Relaxed structures from a DFT study of CC(CF3)O adsorbed on Ru(0001)

They can include metastable forms and reference structures, such as a clean host or a free molecule. Learned potentials proposed many of the starting structures, and made any amorphous part.

A slab (C3F3ORu64), relaxed in rev-vdW-DF2 with the first 32 atoms held:
71
Lattice="10.8425 0 0 -5.4212 9.3898 0 0 0 25" pbc="T T F"
Ru 0 1.565 6
Ru 2.711 1.565 6
Ru 5.421 1.565 6
Ru 8.132 1.565 6
Ru -1.355 3.912 6
Ru 1.355 3.912 6
Ru 4.066 3.912 6
Ru 6.777 3.912 6
Ru -2.711 6.26 6
Ru 0 6.26 6
Ru 2.711 6.26 6
Ru 5.421 6.26 6
Ru -4.066 8.607 6
Ru -1.355 8.607 6
Ru 1.355 8.607 6
Ru 4.066 8.607 6
Ru 1.355 0.783 8.138
Ru 4.066 0.783 8.138
Ru 6.777 0.783 8.138
Ru 9.487 0.783 8.138
Ru 0 3.13 8.138
Ru 2.711 3.13 8.138
Ru 5.421 3.13 8.138
Ru 8.132 3.13 8.138
Ru -1.355 5.477 8.138
Ru 1.355 5.477 8.138
Ru 4.066 5.477 8.138
Ru 6.777 5.477 8.138
Ru -2.711 7.825 8.138
Ru 0 7.825 8.138
Ru 2.711 7.825 8.138
Ru 5.421 7.825 8.138
Ru 1.365 8.595 10.231
Ru 0.021 1.562 10.275
Ru 2.717 1.558 10.272
Ru 5.414 1.567 10.27
Ru 8.154 1.57 10.252
Ru -1.352 3.907 10.263
Ru 1.367 3.898 10.279
Ru 4.07 3.906 10.277
Ru 6.786 3.91 10.274
Ru 0.017 6.243 10.262
Ru -2.702 6.259 10.27
Ru 2.712 6.271 10.286
Ru 5.425 6.26 10.272
Ru -4.06 8.605 10.271
Ru -1.351 8.613 10.274
Ru 4.057 8.6 10.284
Ru 1.357 0.77 12.332
Ru 9.536 0.801 12.334
Ru 6.789 0.857 12.313
Ru -0.006 3.129 12.328
Ru 2.715 3.131 12.332
Ru 8.146 3.13 12.325
Ru 5.431 3.171 12.335
Ru 1.363 5.42 12.334
Ru -1.348 5.469 12.333
Ru 4.054 5.5 12.339
Ru 6.779 5.484 12.329
Ru -2.706 7.808 12.336
Ru 5.391 7.823 12.341
Ru 4.096 0.778 12.439
Ru -0.093 7.742 12.358
Ru 2.74 7.818 12.45
C 1.247 8.609 13.574
C 6.159 0.334 14.354
O 4.846 0.628 14.361
F 8.235 0.628 15.495
C 6.906 0.883 15.564
F 6.748 2.225 15.68
F 6.44 0.321 16.703

A slab (C3F3ORu64), relaxed in rev-vdW-DF2 with the first 32 atoms held:
71
Lattice="10.8425 0 0 -5.4212 9.3898 0 0 0 25" pbc="T T F"
Ru 0 1.565 6
Ru 2.711 1.565 6
Ru 5.421 1.565 6
Ru 8.132 1.565 6
Ru -1.355 3.912 6
Ru 1.355 3.912 6
Ru 4.066 3.912 6
Ru 6.777 3.912 6
Ru -2.711 6.26 6
Ru 0 6.26 6
Ru 2.711 6.26 6
Ru 5.421 6.26 6
Ru -4.066 8.607 6
Ru -1.355 8.607 6
Ru 1.355 8.607 6
Ru 4.066 8.607 6
Ru 1.355 0.783 8.138
Ru 4.066 0.783 8.138
Ru 6.777 0.783 8.138
Ru 9.487 0.783 8.138
Ru 0 3.13 8.138
Ru 2.711 3.13 8.138
Ru 5.421 3.13 8.138
Ru 8.132 3.13 8.138
Ru -1.355 5.477 8.138
Ru 1.355 5.477 8.138
Ru 4.066 5.477 8.138
Ru 6.777 5.477 8.138
Ru -2.711 7.825 8.138
Ru 0 7.825 8.138
Ru 2.711 7.825 8.138
Ru 5.421 7.825 8.138
Ru 2.723 6.261 10.243
Ru 0.009 1.561 10.271
Ru 2.717 1.56 10.272
Ru 5.425 1.559 10.27
Ru 8.141 1.56 10.266
Ru -1.349 3.914 10.269
Ru 1.353 3.903 10.265
Ru 4.058 3.912 10.272
Ru 6.777 3.911 10.271
Ru -2.703 6.252 10.272
Ru -0.004 6.267 10.254
Ru 5.421 6.271 10.297
Ru -4.053 8.612 10.277
Ru -1.358 8.609 10.271
Ru 1.368 8.601 10.27
Ru 4.064 8.605 10.273
Ru 1.367 0.794 12.329
Ru 4.086 0.771 12.326
Ru 6.801 0.759 12.335
Ru 9.484 0.778 12.34
Ru -0.024 3.112 12.331
Ru 5.447 3.119 12.323
Ru 8.139 3.123 12.326
Ru -1.349 5.481 12.332
Ru 6.799 5.483 12.335
Ru -2.711 7.815 12.331
Ru -0.031 7.846 12.326
Ru 5.465 7.85 12.335
Ru 2.706 3.137 12.391
Ru 1.304 5.432 12.353
Ru 4.169 5.41 12.414
Ru 2.7 7.917 12.424
C 2.727 6.343 13.579
O 3.209 4.142 14.173
C 2.304 5.197 14.306
C 1.481 5.165 15.576
F 0.621 6.207 15.631
F 0.764 4.017 15.673
F 2.279 5.231 16.669

A slab (C3F3ORu64), relaxed in rev-vdW-DF2 with the first 32 atoms held:
71
Lattice="10.8425 0 0 -5.4212 9.3898 0 0 0 25" pbc="T T F"
Ru 0 1.565 6
Ru 2.711 1.565 6
Ru 5.421 1.565 6
Ru 8.132 1.565 6
Ru -1.355 3.912 6
Ru 1.355 3.912 6
Ru 4.066 3.912 6
Ru 6.777 3.912 6
Ru -2.711 6.26 6
Ru 0 6.26 6
Ru 2.711 6.26 6
Ru 5.421 6.26 6
Ru -4.066 8.607 6
Ru -1.355 8.607 6
Ru 1.355 8.607 6
Ru 4.066 8.607 6
Ru 1.355 0.783 8.138
Ru 4.066 0.783 8.138
Ru 6.777 0.783 8.138
Ru 9.487 0.783 8.138
Ru 0 3.13 8.138
Ru 2.711 3.13 8.138
Ru 5.421 3.13 8.138
Ru 8.132 3.13 8.138
Ru -1.355 5.477 8.138
Ru 1.355 5.477 8.138
Ru 4.066 5.477 8.138
Ru 6.777 5.477 8.138
Ru -2.711 7.825 8.138
Ru 0 7.825 8.138
Ru 2.711 7.825 8.138
Ru 5.421 7.825 8.138
Ru 1.378 3.927 10.242
Ru 6.771 3.93 10.223
Ru 4.074 8.606 10.249
Ru 0.005 1.549 10.268
Ru 2.718 1.563 10.269
Ru 5.428 1.567 10.268
Ru 8.143 1.552 10.278
Ru -1.363 3.918 10.254
Ru 4.073 3.904 10.271
Ru -2.691 6.249 10.281
Ru -0.009 6.25 10.283
Ru 2.724 6.264 10.28
Ru 5.426 6.259 10.278
Ru -4.06 8.599 10.278
Ru -1.346 8.602 10.266
Ru 1.366 8.596 10.271
Ru 1.398 0.753 12.34
Ru 4.072 0.785 12.33
Ru 6.744 0.751 12.329
Ru 0.067 3.124 12.328
Ru 2.72 3.13 12.322
Ru 5.44 3.131 12.328
Ru 1.395 5.511 12.322
Ru 4.082 5.467 12.333
Ru 6.765 5.484 12.325
Ru -2.704 7.828 12.33
Ru 0.004 7.828 12.334
Ru 2.726 7.845 12.333
Ru 5.424 7.843 12.331
Ru 8.062 3.07 12.361
Ru -1.331 5.459 12.448
Ru 9.502 0.837 12.463
C -1.41 2.503 13.693
C -0.669 3.498 14.412
O -1.031 4.794 14.37
F 0.649 1.876 15.563
C 0.236 3.164 15.593
F 1.341 3.952 15.613
F -0.42 3.359 16.759

A slab (C3F3ORu64), relaxed in rev-vdW-DF2 with the first 32 atoms held:
71
Lattice="10.8425 0 0 -5.4212 9.3898 0 0 0 25" pbc="T T F"
Ru 0 1.565 6
Ru 2.711 1.565 6
Ru 5.421 1.565 6
Ru 8.132 1.565 6
Ru -1.355 3.912 6
Ru 1.355 3.912 6
Ru 4.066 3.912 6
Ru 6.777 3.912 6
Ru -2.711 6.26 6
Ru 0 6.26 6
Ru 2.711 6.26 6
Ru 5.421 6.26 6
Ru -4.066 8.607 6
Ru -1.355 8.607 6
Ru 1.355 8.607 6
Ru 4.066 8.607 6
Ru 1.355 0.783 8.138
Ru 4.066 0.783 8.138
Ru 6.777 0.783 8.138
Ru 9.487 0.783 8.138
Ru 0 3.13 8.138
Ru 2.711 3.13 8.138
Ru 5.421 3.13 8.138
Ru 8.132 3.13 8.138
Ru -1.355 5.477 8.138
Ru 1.355 5.477 8.138
Ru 4.066 5.477 8.138
Ru 6.777 5.477 8.138
Ru -2.711 7.825 8.138
Ru 0 7.825 8.138
Ru 2.711 7.825 8.138
Ru 5.421 7.825 8.138
Ru 5.431 1.549 10.282
Ru 0.01 1.563 10.269
Ru 2.713 1.563 10.27
Ru 8.134 1.552 10.281
Ru -1.352 3.906 10.273
Ru 1.362 3.9 10.269
Ru 4.076 3.904 10.273
Ru 6.782 3.905 10.263
Ru -2.704 6.255 10.266
Ru 0.004 6.26 10.274
Ru 2.718 6.259 10.275
Ru 5.428 6.255 10.267
Ru -4.058 8.602 10.269
Ru -1.348 8.601 10.265
Ru 1.362 8.603 10.256
Ru 4.072 8.606 10.267
Ru 1.356 0.765 12.329
Ru 4.025 0.801 12.325
Ru 9.537 0.805 12.327
Ru -0.006 3.124 12.328
Ru 2.724 3.126 12.329
Ru 5.41 3.138 12.327
Ru 8.15 3.141 12.326
Ru 1.357 5.436 12.327
Ru -1.353 5.481 12.337
Ru 4.065 5.48 12.334
Ru 6.779 5.473 12.328
Ru -2.689 7.824 12.333
Ru 5.406 7.825 12.332
Ru 6.778 0.873 12.437
Ru -0.092 7.762 12.392
Ru 2.806 7.763 12.387
C 1.361 8.427 13.575
O 6.778 1.017 14.668
C 1.379 9.144 14.799
F 1.342 7.186 16.136
C 1.451 8.527 16.199
F 2.632 8.833 16.782
F 0.46 9.004 16.98
